Relaxed point defects in Sc4Hf3O12 (P-1)

Each is one defect in a periodic cell, named by the atoms that it adds and removes. Nearby atoms may have rearranged, and its site needn't be the most stable one. Unless it was free, the lattice is the bulk crystal's, which may come from another functional.

Mn in place of one Sc atom (Hf36MnO144Sc47, charge -1, atomic moments summing to 4.8 μB), relaxed in r2SCAN:
228
Lattice="-0.9508 -8.4246 11.82 8.2224 -12.133 0.004 9.2947 3.6995 11.8183" pbc="T T T"
O 7.419 -11.206 0.339
O 2.485 -3.65 0.429
O 4.402 -6.848 1.061
O 6.779 -8.975 1.878
Mn 8.593 -10.142 2.138
O 8.896 -12.335 2.39
O 3.923 -4.637 2.62
Hf 2.587 -0.556 2.94
Hf 3.636 -6.625 2.95
O 5.588 -7.104 3.426
O 2.296 -2.597 3.354
Sc 5.858 -9.215 3.762
Sc 4.819 -3.147 3.764
O 6.606 -4.31 4.043
O 7.6 -10.359 4.079
Sc 7.938 -12.255 4.755
Sc 6.89 -6.203 4.803
O 10.073 -12.553 4.876
O 2.869 -6.468 4.871
O 9.022 -6.441 4.861
Hf 8.835 -9.074 5.254
Hf 1.65 -2.978 5.255
O 4.707 -9.74 5.445
O 3.685 -3.681 5.449
O 8.012 -14.311 5.468
O 10.882 -9.759 5.468
O 6.985 -8.231 5.489
O 5.945 -2.184 5.484
O 6.443 -12.32 6.342
O 8.721 -10.841 6.388
O 5.41 -6.249 6.357
O 1.518 -4.754 6.385
O 7.671 -4.75 6.394
O 4.385 -0.192 6.35
Hf 4.59 -11.514 6.563
Hf 10.744 -11.529 6.575
Hf 3.55 -5.451 6.571
Hf 9.704 -5.455 6.564
O 9.515 -8.022 6.949
Sc 6.535 -14.36 7.014
Sc 5.5 -8.297 7.025
Sc 11.65 -8.306 7.028
O 3.363 -8.021 6.953
Sc 4.464 -2.235 7.031
O 2.329 -1.964 6.959
O 6.82 -16.254 7.778
O 5.792 -10.19 7.782
O 11.949 -10.195 7.796
O 4.755 -4.125 7.792
Sc 7.567 -11.364 8.05
Sc 0.377 -5.289 8.061
Sc 6.531 -5.291 8.063
Sc 5.501 0.775 8.059
O 7.822 -13.454 8.414
O 0.649 -7.376 8.4
O 6.789 -7.381 8.421
O 12.944 -7.385 8.414
O 5.755 -1.319 8.426
O 3.963 -11.92 8.472
O 10.117 -11.927 8.49
O 2.928 -5.853 8.484
O 9.077 -5.857 8.48
O 8.044 0.209 8.479
Hf 9.786 -13.948 8.884
Hf 2.599 -7.875 8.876
Hf 8.753 -7.879 8.869
Hf 7.722 -1.81 8.876
O 9.504 -15.937 9.213
O 2.323 -9.871 9.187
O 8.47 -9.869 9.194
O 14.627 -9.866 9.199
O 7.441 -3.802 9.203
O 4.534 -8.28 9.449
O 10.683 -8.282 9.449
O 9.653 -2.215 9.445
O 5.56 -14.343 9.454
O 3.495 -2.212 9.454
Sc 5.839 -16.45 9.692
Sc 4.802 -10.385 9.691
Sc 10.956 -10.39 9.696
Sc 3.763 -4.318 9.701
Sc 9.919 -4.323 9.69
O 7.577 -17.66 9.93
O 6.555 -11.586 9.936
O 12.71 -11.586 9.945
O 5.52 -5.521 9.945
O 11.67 -5.522 9.934
Hf 6.958 -13.425 10.712
Hf -0.234 -7.361 10.728
Hf 5.927 -7.364 10.713
Hf 12.079 -7.361 10.706
Hf 4.896 -1.293 10.709
Hf 11.051 -1.295 10.705
O 9.01 -13.694 10.76
O 1.833 -7.68 10.76
O 7.981 -7.655 10.76
O 14.122 -7.663 10.757
O 6.95 -1.586 10.762
Sc 8.873 -16.351 11.203
Sc 1.695 -10.234 11.173
Sc 7.846 -10.243 11.177
Sc 14.007 -10.236 11.183
Sc 6.815 -4.179 11.183
Sc 12.97 -4.178 11.173
O 6.982 -15.47 11.391
O 3.754 -10.859 11.383
O 9.902 -10.855 11.39
O 5.95 -9.405 11.395
O 12.098 -9.405 11.397
O 2.721 -4.79 11.395
O 8.874 -4.796 11.386
O 4.919 -3.333 11.393
O 11.068 -3.34 11.39
O 7.835 1.28 11.381
O 8.727 -18.168 12.242
O 5.491 -13.52 12.244
O 11.644 -13.524 12.249
O 4.458 -7.465 12.248
O 12.804 -6.008 12.249
O 9.578 -1.401 12.24
O 7.686 -12.068 12.26
O 13.845 -12.075 12.257
O 10.611 -7.465 12.252
O 6.658 -6.011 12.26
Sc 3.594 -12.689 12.461
Sc 9.741 -12.692 12.469
Sc 2.543 -6.631 12.471
Sc 8.713 -6.626 12.465
Sc 14.873 -6.622 12.471
Sc 7.685 -0.543 12.46
Hf 5.503 -15.578 12.926
Hf 11.664 -15.567 12.941
O 9.609 -15.276 12.878
Hf 4.474 -9.509 12.944
Hf 10.628 -9.507 12.935
Hf 16.794 -9.483 12.944
O 2.426 -9.233 12.879
O 8.576 -9.21 12.881
O 14.722 -9.224 12.892
Hf 9.603 -3.441 12.934
O 7.553 -3.154 12.881
O 4.893 -11.35 13.701
O 11.038 -11.346 13.705
O 3.869 -5.258 13.705
O 10.011 -5.282 13.704
O 8.974 0.781 13.694
Sc 12.794 -12.545 13.95
Sc 10.728 -0.407 13.948
Sc 6.641 -12.554 13.952
Sc 5.592 -6.472 13.953
Sc 11.771 -6.484 13.953
O 6.908 -14.667 14.187
O 13.078 -14.643 14.182
O 5.875 -8.581 14.193
O 12.018 -8.595 14.201
O 10.997 -2.516 14.189
O 9.118 -13.067 14.446
O 8.098 -7.001 14.448
O 7.062 -0.932 14.44
O 2.076 -7.04 14.464
O 14.206 -7.003 14.452
Hf 8.837 -15.075 14.769
Hf 7.801 -8.991 14.768
Hf 13.955 -8.992 14.768
Hf 6.775 -2.922 14.763
O 8.602 -17.079 15.219
O 10.824 -15.52 15.205
O 7.481 -11.011 15.165
O 13.631 -11.016 15.164
O 3.628 -9.501 15.218
O 9.766 -9.488 15.227
O 15.916 -9.487 15.223
O 6.459 -4.943 15.163
O 12.591 -4.941 15.167
O 8.743 -3.416 15.222
Sc 11.037 -17.63 15.587
Sc 10.022 -11.58 15.583
Sc 16.189 -11.573 15.579
Sc 8.995 -5.507 15.587
O 11.804 -12.738 15.86
O 4.634 -6.666 15.869
O 10.771 -6.676 15.859
O 9.741 -0.609 15.858
Sc 12.097 -14.63 16.614
Sc 4.902 -8.565 16.606
Sc 11.063 -8.569 16.612
Sc 10.032 -2.5 16.617
O 14.233 -14.899 16.684
O 7.041 -8.838 16.688
O 13.195 -8.849 16.693
Hf 6.85 -11.41 17.078
Hf 13.006 -11.412 17.074
Hf 5.815 -5.346 17.072
Hf 11.971 -5.347 17.08
O 12.179 -16.67 17.295
O 8.884 -12.101 17.263
O 15.041 -12.11 17.254
O 11.146 -10.613 17.297
O 7.849 -6.04 17.26
O 10.111 -4.547 17.297
O 10.614 -14.681 18.165
O 12.877 -13.186 18.2
O 9.58 -8.62 18.16
O 5.694 -7.118 18.208
O 11.844 -7.124 18.197
O 8.546 -2.553 18.163
Hf 14.911 -13.881 18.384
Hf 7.72 -7.814 18.385
Sc 9.665 -10.661 18.846
O 7.53 -10.385 18.776
O 13.691 -10.399 18.772
O 6.49 -4.317 18.767
Sc 8.626 -4.595 18.861
O 9.955 -12.553 19.602
O 8.929 -6.496 19.595
Sc 11.734 -13.721 19.873
Sc 10.705 -7.656 19.871
O 10.962 -9.744 20.231
O 14.279 -14.279 20.295
Hf 13.966 -16.3 20.699
Hf 12.93 -10.239 20.689
O 12.628 -12.225 21.005
O 7.684 -4.581 21.224
Sc 7.94 -6.677 21.513
O 9.692 -7.885 21.75
O 12.151 -10.019 22.576
O 14.063 -13.214 23.183
O 9.091 -5.708 23.207

Mn in place of one Sc atom (Hf36MnO144Sc47, charge +1, atomic moments summing to 2.9 μB), relaxed in r2SCAN:
228
Lattice="-0.9508 -8.4246 11.82 8.2224 -12.133 0.004 9.2947 3.6995 11.8183" pbc="T T T"
O 2.494 -3.648 0.442
O 7.48 -11.088 0.594
O 4.41 -6.818 1.061
O 6.973 -8.942 1.877
Mn 8.419 -10.119 2.091
O 8.956 -12.06 2.372
O 3.91 -4.623 2.636
Hf 3.626 -6.615 2.947
Hf 2.638 -0.525 2.957
O 2.265 -2.551 3.34
O 5.61 -7.127 3.37
Sc 5.81 -9.189 3.774
Sc 4.842 -3.148 3.773
O 7.614 -10.368 3.884
O 6.614 -4.319 4.041
Sc 7.948 -12.241 4.774
O 9.047 -6.612 4.847
Sc 6.897 -6.22 4.779
O 10.064 -12.534 4.873
O 2.88 -6.466 4.87
Hf 8.855 -9.007 5.194
Hf 1.654 -2.969 5.252
O 4.711 -9.739 5.444
O 10.874 -9.7 5.404
O 6.966 -8.284 5.45
O 3.685 -3.671 5.435
O 8.013 -14.285 5.458
O 5.964 -2.19 5.489
O 6.456 -12.301 6.323
O 8.682 -10.777 6.307
O 5.411 -6.259 6.33
O 4.378 -0.177 6.331
O 7.694 -4.81 6.355
O 1.524 -4.745 6.388
Hf 10.75 -11.482 6.539
Hf 4.587 -11.518 6.579
Hf 9.72 -5.486 6.559
Hf 3.552 -5.44 6.563
O 9.52 -8.028 6.942
Sc 6.541 -14.35 7.027
Sc 5.488 -8.296 7.034
Sc 11.665 -8.285 7.021
O 3.35 -8.022 6.972
Sc 4.468 -2.228 7.029
O 2.334 -1.967 6.951
O 6.841 -16.245 7.807
O 5.785 -10.187 7.785
O 11.949 -10.179 7.767
O 4.753 -4.127 7.784
Sc 7.578 -11.336 8.04
Sc 0.4 -5.285 8.076
Sc 6.532 -5.291 8.052
Sc 5.504 0.785 8.055
O 7.825 -13.429 8.418
O 10.094 -11.897 8.433
O 0.62 -7.379 8.443
O 6.788 -7.378 8.41
O 12.957 -7.372 8.424
O 5.761 -1.305 8.415
O 3.948 -11.903 8.493
O 9.089 -5.857 8.472
O 2.906 -5.839 8.475
O 8.066 0.208 8.497
Hf 9.797 -13.926 8.863
Hf 2.593 -7.854 8.895
Hf 8.755 -7.874 8.861
Hf 7.726 -1.807 8.872
O 9.511 -15.915 9.217
O 8.484 -9.863 9.189
O 14.646 -9.864 9.212
O 2.298 -9.837 9.235
O 7.442 -3.804 9.189
O 10.689 -8.269 9.44
O 3.499 -2.204 9.444
O 5.566 -14.333 9.456
O 4.524 -8.268 9.46
O 9.655 -2.214 9.451
Sc 5.843 -16.436 9.707
Sc 4.801 -10.375 9.704
Sc 10.953 -10.377 9.681
Sc 3.753 -4.321 9.7
Sc 9.918 -4.318 9.687
O 6.564 -11.567 9.932
O 12.704 -11.578 9.934
O 5.514 -5.517 9.934
O 11.676 -5.506 9.938
O 7.625 -17.634 10.008
Hf 6.974 -13.404 10.695
Hf 5.929 -7.353 10.711
Hf 12.071 -7.348 10.705
Hf 4.897 -1.283 10.701
Hf 11.05 -1.291 10.708
O 9.022 -13.711 10.754
O 7.983 -7.661 10.754
O 1.815 -7.554 10.787
O 14.129 -7.631 10.771
Hf -0.219 -7.34 10.779
O 6.948 -1.587 10.761
Sc 8.882 -16.273 11.192
Sc 1.687 -10.245 11.21
Sc 7.857 -10.226 11.178
Sc 14.01 -10.23 11.189
Sc 6.817 -4.173 11.174
Sc 12.967 -4.153 11.177
O 6.988 -15.443 11.399
O 3.751 -10.851 11.399
O 9.914 -10.855 11.382
O 5.952 -9.397 11.397
O 12.109 -9.393 11.388
O 2.686 -4.812 11.41
O 8.874 -4.783 11.386
O 4.905 -3.339 11.386
O 11.07 -3.327 11.396
O 7.852 1.304 11.43
O 5.496 -13.518 12.245
O 10.615 -7.457 12.248
O 6.672 -6.005 12.243
O 11.664 -13.521 12.255
O 7.699 -12.067 12.254
O 13.852 -12.062 12.253
O 4.475 -7.458 12.262
O 12.799 -5.984 12.258
O 9.581 -1.388 12.254
O 8.631 -18.176 12.456
Sc 3.59 -12.681 12.47
Sc 9.756 -12.692 12.465
Sc 2.595 -6.63 12.528
Sc 8.719 -6.619 12.454
Sc 14.817 -6.615 12.452
Sc 7.688 -0.545 12.458
Hf 11.69 -15.568 12.936
Hf 5.513 -15.513 12.927
O 9.635 -15.251 12.867
Hf 4.489 -9.502 12.944
Hf 10.642 -9.505 12.93
O 2.433 -9.194 12.88
O 8.592 -9.211 12.889
O 14.748 -9.168 12.877
Hf 9.599 -3.431 12.932
O 7.544 -3.145 12.882
Hf 16.795 -9.483 13.01
O 4.898 -11.346 13.706
O 11.04 -11.346 13.709
O 10.008 -5.272 13.705
O 3.943 -5.244 13.702
O 9.015 0.817 13.724
Sc 6.652 -12.526 13.954
Sc 12.805 -12.534 13.954
Sc 5.67 -6.479 13.96
Sc 11.754 -6.468 13.955
Sc 10.749 -0.408 13.958
O 6.906 -14.63 14.202
O 13.058 -14.643 14.229
O 5.894 -8.597 14.2
O 12.048 -8.579 14.179
O 11.007 -2.519 14.186
O 8.086 -6.993 14.438
O 14.243 -6.969 14.431
O 7.071 -0.919 14.438
O 9.132 -13.096 14.456
O 2.219 -7.043 14.513
Hf 8.839 -15.085 14.729
Hf 7.823 -8.987 14.78
Hf 13.962 -8.972 14.767
Hf 6.787 -2.912 14.773
O 8.419 -17.194 14.994
O 10.777 -15.59 15.245
O 7.505 -11.013 15.177
O 13.669 -10.992 15.175
O 3.641 -9.498 15.233
O 9.789 -9.478 15.232
O 15.976 -9.456 15.167
O 6.51 -4.932 15.179
O 12.621 -4.941 15.176
O 8.755 -3.394 15.22
Sc 11.189 -17.655 15.608
Sc 10.034 -11.577 15.592
Sc 16.197 -11.57 15.591
Sc 8.988 -5.492 15.575
O 11.824 -12.727 15.865
O 4.722 -6.663 15.88
O 10.777 -6.666 15.864
O 9.748 -0.601 15.863
Sc 12.115 -14.629 16.605
Sc 4.939 -8.571 16.617
Sc 11.061 -8.558 16.633
Sc 10.041 -2.487 16.621
O 14.259 -14.899 16.705
O 7.068 -8.829 16.7
O 13.203 -8.816 16.683
Hf 6.868 -11.431 17.083
Hf 13.019 -11.404 17.085
Hf 5.873 -5.333 17.095
Hf 11.974 -5.344 17.087
O 12.229 -16.671 17.312
O 8.893 -12.14 17.254
O 15.059 -12.095 17.275
O 11.153 -10.607 17.308
O 7.884 -6.04 17.27
O 10.122 -4.533 17.289
O 10.635 -14.68 18.154
O 12.897 -13.178 18.208
O 9.593 -8.609 18.191
O 5.716 -7.11 18.225
O 11.849 -7.112 18.218
O 8.572 -2.538 18.175
Hf 14.934 -13.872 18.401
Hf 7.737 -7.804 18.404
O 7.543 -10.409 18.777
O 13.698 -10.358 18.774
Sc 8.674 -4.586 18.837
O 6.548 -4.318 18.805
Sc 9.674 -10.661 18.862
O 9.958 -12.563 19.595
O 8.923 -6.467 19.63
Sc 11.744 -13.707 19.879
Sc 10.705 -7.636 19.9
O 14.308 -14.273 20.315
O 10.958 -9.734 20.256
Hf 13.972 -16.291 20.708
Hf 12.931 -10.226 20.701
O 12.655 -12.22 21.02
O 7.645 -4.543 21.394
Sc 7.931 -6.664 21.542
O 9.682 -7.865 21.784
O 12.154 -10.014 22.583
O 14.084 -13.204 23.235
O 9.092 -5.661 23.284

Fe in place of one Sc atom (FeHf18O72Sc23, charge +3, atomic moments summing to 3.8 μB), loosely relaxed in r2SCAN:
114
Lattice="-7.1892 6.068 -0.0024 1.984 2.3596 -11.8184 -4.0895 -12.127 0.0025" pbc="T T T"
O -2.864 -8.789 -11.49
O -3.864 -2.731 -11.357
O -7.843 -1.273 -11.396
O -1.66 -1.275 -11.378
O -2.723 4.792 -11.376
O -4.902 3.34 -11.347
Sc -5.769 -1.878 -11.175
Sc 0.371 -1.916 -11.17
Sc -0.648 4.177 -11.181
Hf 1.34 1.273 -10.884
O -5.915 -4.474 -10.78
Hf -3.861 -4.78 -10.666
Hf -4.891 1.286 -10.675
O -0.698 1.52 -10.658
O -6.948 1.607 -10.747
O -3.465 -6.646 -9.871
O -4.449 -0.549 -9.919
O -5.56 5.573 -9.918
Sc -1.7 -7.862 -9.739
O -8.553 -3.876 -9.719
Sc -2.686 -1.739 -9.669
Sc -3.775 4.337 -9.679
O -2.478 -3.859 -9.386
O -3.495 2.228 -9.377
O -0.252 -2.289 -9.173
O -6.424 -2.249 -9.196
O -1.307 3.808 -9.208
Hf -6.742 -4.226 -8.938
Hf -7.735 1.776 -8.855
Hf -1.557 1.854 -8.836
O -8.164 -0.242 -8.468
O -1.748 -0.188 -8.45
O -6.935 -6.273 -8.436
O -4.76 -4.705 -8.449
O -5.771 1.274 -8.419
Sc -4.635 -6.77 -8.075
O 0.493 1.471 -8.096
Sc -6.597 5.328 -8.076
Sc -5.457 -0.819 -8.038
O -3.659 -1.91 -7.782
O -2.613 -8.305 -7.691
O -4.804 4.212 -7.734
O -7.747 -4.103 -7.064
Sc -3.391 -3.84 -7.088
Sc -4.503 2.237 -7.049
O -1.262 -4.101 -6.918
O -2.369 1.955 -6.939
Fe -9.685 -3.84 -6.803
Hf -7.669 -6.631 -6.56
Hf -8.689 -0.729 -6.58
Hf -2.502 -0.563 -6.556
O -3.354 -5.96 -6.452
O -5.667 -7.344 -6.351
O -6.67 -1.427 -6.417
O -4.393 0.179 -6.354
O -0.452 -1.232 -6.339
O -5.42 6.439 -6.237
O -3.876 -9.891 -5.558
O -4.905 -3.911 -5.569
O -8.862 -2.586 -5.458
O -5.95 2.151 -5.464
O -2.626 -2.34 -5.446
O -3.697 3.717 -5.438
Hf -6.766 -3.184 -5.254
Hf -0.579 -3.015 -5.299
Hf -1.733 2.989 -5.25
O -6.963 -5.498 -4.915
O -8.021 0.196 -4.863
O -1.842 0.504 -4.869
Sc -4.799 -5.932 -4.834
Sc -5.869 0.082 -4.813
Sc 0.249 0.142 -4.697
O -5.579 -1.823 -4.067
O -6.541 4.326 -4.053
O -4.575 -7.845 -4.048
Sc -3.774 -2.918 -3.797
Sc -4.791 3.105 -3.75
Sc -2.803 -8.944 -3.698
O -3.502 -5.008 -3.48
O -9.707 -4.955 -3.359
O -1.191 -3.517 -3.412
O -4.578 0.985 -3.405
O -7.414 -3.456 -3.318
O -2.364 2.596 -3.337
Hf -1.56 -5.51 -2.962
Hf -7.711 -5.487 -2.932
Hf -2.621 0.564 -2.935
O -7.976 -7.472 -2.63
O -9.064 -1.435 -2.608
O -2.857 -1.445 -2.639
O -0.639 0.155 -2.49
O -5.775 -5.876 -2.397
O -6.828 0.138 -2.349
Sc -7.548 4.083 -2.189
Sc -5.562 -7.994 -2.123
Sc -6.528 -1.961 -2.109
O -3.816 -9.19 -1.874
O -4.771 -3.142 -1.881
O -5.799 2.885 -1.903
Hf -10.53 -4.958 -1.159
O -2.361 -5.305 -1.072
O -8.471 -5.245 -1.069
Hf -4.41 -4.982 -1.078
Hf -5.432 1.056 -1.081
O -3.373 0.727 -1.033
Sc -8.607 -7.88 -0.659
Sc -9.676 -1.778 -0.611
Sc -3.492 -1.809 -0.625
O -6.427 5.1 -0.589
O -1.424 -2.46 -0.499
O -6.566 -8.491 -0.411
O -4.392 -7.025 -0.402
O -7.601 -2.401 -0.409
O -5.391 -0.974 -0.382

Fe in place of one Sc atom (FeHf18O72Sc23, charge -3, atomic moments summing to 2.2 μB), loosely relaxed in r2SCAN:
114
Lattice="-7.1892 6.068 -0.0024 1.984 2.3596 -11.8184 -4.0895 -12.127 0.0025" pbc="T T T"
O -2.848 -8.81 -11.438
O -3.847 -2.734 -11.359
O -7.829 -1.268 -11.392
O -1.663 -1.256 -11.383
O -4.905 3.307 -11.403
O -2.726 4.77 -11.416
Sc -5.746 -1.887 -11.16
Sc 0.394 -1.889 -11.173
Sc -0.67 4.098 -11.182
O -5.855 -4.505 -10.774
O -6.915 1.585 -10.751
O -0.823 1.694 -10.771
Hf -3.84 -4.824 -10.68
Hf -4.847 1.301 -10.662
Hf 1.255 1.286 -10.71
O -5.526 5.46 -10.014
O -3.414 -6.672 -9.943
O -4.426 -0.544 -9.914
O -8.47 -3.842 -9.703
Sc -8.846 -1.8 -9.68
Sc -2.653 -1.75 -9.671
Sc -3.754 4.303 -9.681
O -2.437 -3.879 -9.459
O -3.49 2.219 -9.373
O -6.363 -2.258 -9.197
O -0.286 -2.271 -9.214
O -1.377 3.879 -9.229
Hf -6.684 -4.27 -8.875
Hf -7.719 1.789 -8.866
O 0.548 1.305 -8.717
Hf -1.44 1.888 -8.706
O -7.15 -6.229 -8.565
O -4.676 -4.811 -8.459
O -8.048 -0.228 -8.465
O -1.801 -0.177 -8.44
O -5.758 1.292 -8.418
Sc -6.564 5.361 -8.072
Sc -4.371 -6.951 -8.035
Sc -5.462 -0.797 -8.039
O -2.634 -8.077 -7.774
O -3.669 -1.97 -7.799
O -4.793 4.175 -7.789
Sc -4.495 2.288 -7.062
Fe -3.429 -9.847 -6.986
O -1.275 -4.062 -6.973
Sc -3.41 -3.871 -7.031
O -7.244 -4.229 -6.941
O -2.492 1.931 -6.858
Hf -7.732 -6.44 -6.61
Hf -2.503 -0.641 -6.56
Hf -8.667 -0.747 -6.549
O -5.686 -7.138 -6.41
O -6.637 -1.379 -6.4
O -0.471 -1.388 -6.395
O -4.399 0.125 -6.362
O -5.518 6.329 -6.361
O -3.295 -5.898 -6.326
O -4.879 -3.863 -5.463
O -5.917 2.169 -5.482
O -2.642 -2.441 -5.436
Hf -1.649 3.175 -5.41
O -3.706 3.854 -5.448
O -8.76 -2.353 -5.301
Hf -6.827 -3.172 -5.242
Hf -0.599 -3.112 -5.25
O -4.016 -9.999 -5.125
O -7.982 0.425 -4.888
Sc -4.83 -5.868 -4.816
O -6.989 -5.536 -4.814
Sc -5.851 0.103 -4.825
Sc 0.284 0.101 -4.819
O -1.862 0.185 -4.834
O -4.554 -7.732 -4.051
O -5.596 -1.777 -4.032
O -6.578 4.284 -4.035
Sc -3.802 -2.908 -3.762
Sc -4.748 3.141 -3.802
Sc -2.789 -9.023 -3.736
O -2.323 2.583 -3.459
O -3.533 -5 -3.392
O -4.575 1.028 -3.436
O -9.684 -5.061 -3.313
O -7.398 -3.492 -3.259
O -1.231 -3.495 -3.322
Hf -1.572 -5.517 -2.959
Hf -2.591 0.574 -2.99
Hf -7.722 -5.498 -2.895
O -7.95 -7.508 -2.59
O -9.062 -1.426 -2.586
O -2.933 -1.418 -2.622
O -6.839 0.148 -2.363
O -0.696 0.154 -2.357
O -5.792 -5.906 -2.322
Sc -5.567 -8.029 -2.167
Sc -6.553 -1.957 -2.113
Sc -7.55 4.121 -2.14
O -3.81 -9.222 -1.882
O -4.813 -3.156 -1.866
O -5.807 2.9 -1.916
O -2.333 -5.266 -1.064
Hf -10.541 -4.999 -1.123
Hf -4.388 -4.988 -1.094
O -3.391 0.792 -1.103
Hf -5.431 1.075 -1.129
O -8.472 -5.273 -1.013
Sc -8.609 -7.895 -0.625
Sc -9.66 -1.807 -0.62
Sc -3.493 -1.76 -0.623
O -1.46 -2.393 -0.452
O -6.412 5.08 -0.519
O -6.544 -8.531 -0.44
O -4.354 -7.033 -0.415
O -7.583 -2.423 -0.405
O -5.4 -0.964 -0.417

Fe in place of one Sc atom (FeHf18O72Sc23, charge -2, atomic moments summing to 3.1 μB), loosely relaxed in r2SCAN:
114
Lattice="-7.1892 6.068 -0.0024 1.984 2.3596 -11.8184 -4.0895 -12.127 0.0025" pbc="T T T"
O -2.855 -8.811 -11.429
O -3.851 -2.731 -11.352
O -7.835 -1.272 -11.388
O -1.667 -1.263 -11.376
O -4.907 3.306 -11.403
O -2.724 4.771 -11.408
Sc -5.76 -1.899 -11.16
Sc 0.391 -1.895 -11.18
Sc -0.665 4.12 -11.184
O -5.869 -4.484 -10.773
O -6.923 1.58 -10.752
O -0.829 1.666 -10.777
Hf -3.85 -4.808 -10.674
Hf -4.861 1.29 -10.684
Hf 1.251 1.283 -10.717
O -5.519 5.464 -10.006
O -3.411 -6.657 -9.944
O -4.444 -0.547 -9.915
O -8.5 -3.853 -9.666
Sc -8.848 -1.794 -9.679
Sc -2.68 -1.75 -9.673
Sc -3.756 4.305 -9.689
O -2.441 -3.87 -9.447
O -3.472 2.206 -9.409
O -6.384 -2.257 -9.191
O -0.271 -2.274 -9.211
O -1.331 3.853 -9.212
Hf -6.695 -4.266 -8.875
Hf -7.715 1.786 -8.864
Hf -1.483 1.865 -8.77
O 0.504 1.28 -8.692
O -7.111 -6.248 -8.556
O -4.681 -4.802 -8.463
O -8.045 -0.224 -8.457
O -1.828 -0.179 -8.427
O -5.749 1.311 -8.413
Sc -6.539 5.304 -8.088
Sc -4.378 -6.906 -8.049
Sc -5.475 -0.787 -8.041
O -2.649 -8.067 -7.774
O -3.694 -1.967 -7.791
O -4.777 4.162 -7.786
Fe -3.177 -9.889 -7.023
O -1.274 -4.049 -6.971
Sc -3.41 -3.866 -7.039
Sc -4.477 2.278 -7.034
O -7.253 -4.246 -6.936
O -2.416 1.987 -6.884
Hf -7.705 -6.461 -6.608
Hf -8.664 -0.741 -6.547
Hf -2.522 -0.658 -6.549
O -5.66 -7.209 -6.4
O -6.632 -1.373 -6.393
O -0.472 -1.355 -6.394
O -4.388 0.158 -6.358
O -5.507 6.324 -6.375
O -3.3 -5.895 -6.34
O -4.876 -3.87 -5.465
O -5.925 2.174 -5.473
O -2.641 -2.428 -5.434
O -3.716 3.825 -5.435
Hf -0.6 -3.101 -5.252
O -8.766 -2.372 -5.329
Hf -1.686 3.152 -5.321
O -3.996 -9.954 -5.213
Hf -6.816 -3.168 -5.248
O -1.862 0.248 -4.852
O -7.989 0.412 -4.89
Sc -4.821 -5.879 -4.822
O -6.973 -5.573 -4.818
Sc -5.859 0.107 -4.809
Sc 0.284 0.124 -4.81
O -4.566 -7.74 -4.029
O -5.586 -1.777 -4.034
O -6.592 4.301 -4.036
Sc -3.801 -2.919 -3.763
Sc -4.783 3.149 -3.781
Sc -2.788 -9.009 -3.744
O -3.537 -5.01 -3.393
O -4.577 1.036 -3.427
O -2.325 2.593 -3.424
O -9.687 -5.038 -3.341
O -7.388 -3.496 -3.278
O -1.235 -3.497 -3.332
Hf -1.572 -5.519 -2.959
Hf -2.6 0.565 -2.979
Hf -7.724 -5.499 -2.903
O -7.975 -7.503 -2.588
O -9.057 -1.43 -2.595
O -2.913 -1.423 -2.626
O -6.835 0.148 -2.376
O -0.693 0.164 -2.37
O -5.804 -5.9 -2.304
Sc -5.552 -8.01 -2.132
Sc -6.555 -1.959 -2.122
Sc -7.571 4.124 -2.14
O -3.804 -9.218 -1.88
O -4.803 -3.154 -1.868
O -5.828 2.902 -1.906
O -2.335 -5.273 -1.065
Hf -10.55 -4.994 -1.119
Hf -4.391 -4.987 -1.091
O -3.388 0.795 -1.097
Hf -5.431 1.074 -1.131
O -8.488 -5.271 -1.026
Sc -8.621 -7.884 -0.623
Sc -9.662 -1.81 -0.625
Sc -3.502 -1.779 -0.632
O -6.428 5.085 -0.507
O -6.556 -8.517 -0.427
O -4.36 -7.033 -0.413
O -7.588 -2.428 -0.411
O -1.463 -2.402 -0.448
O -5.405 -0.967 -0.43
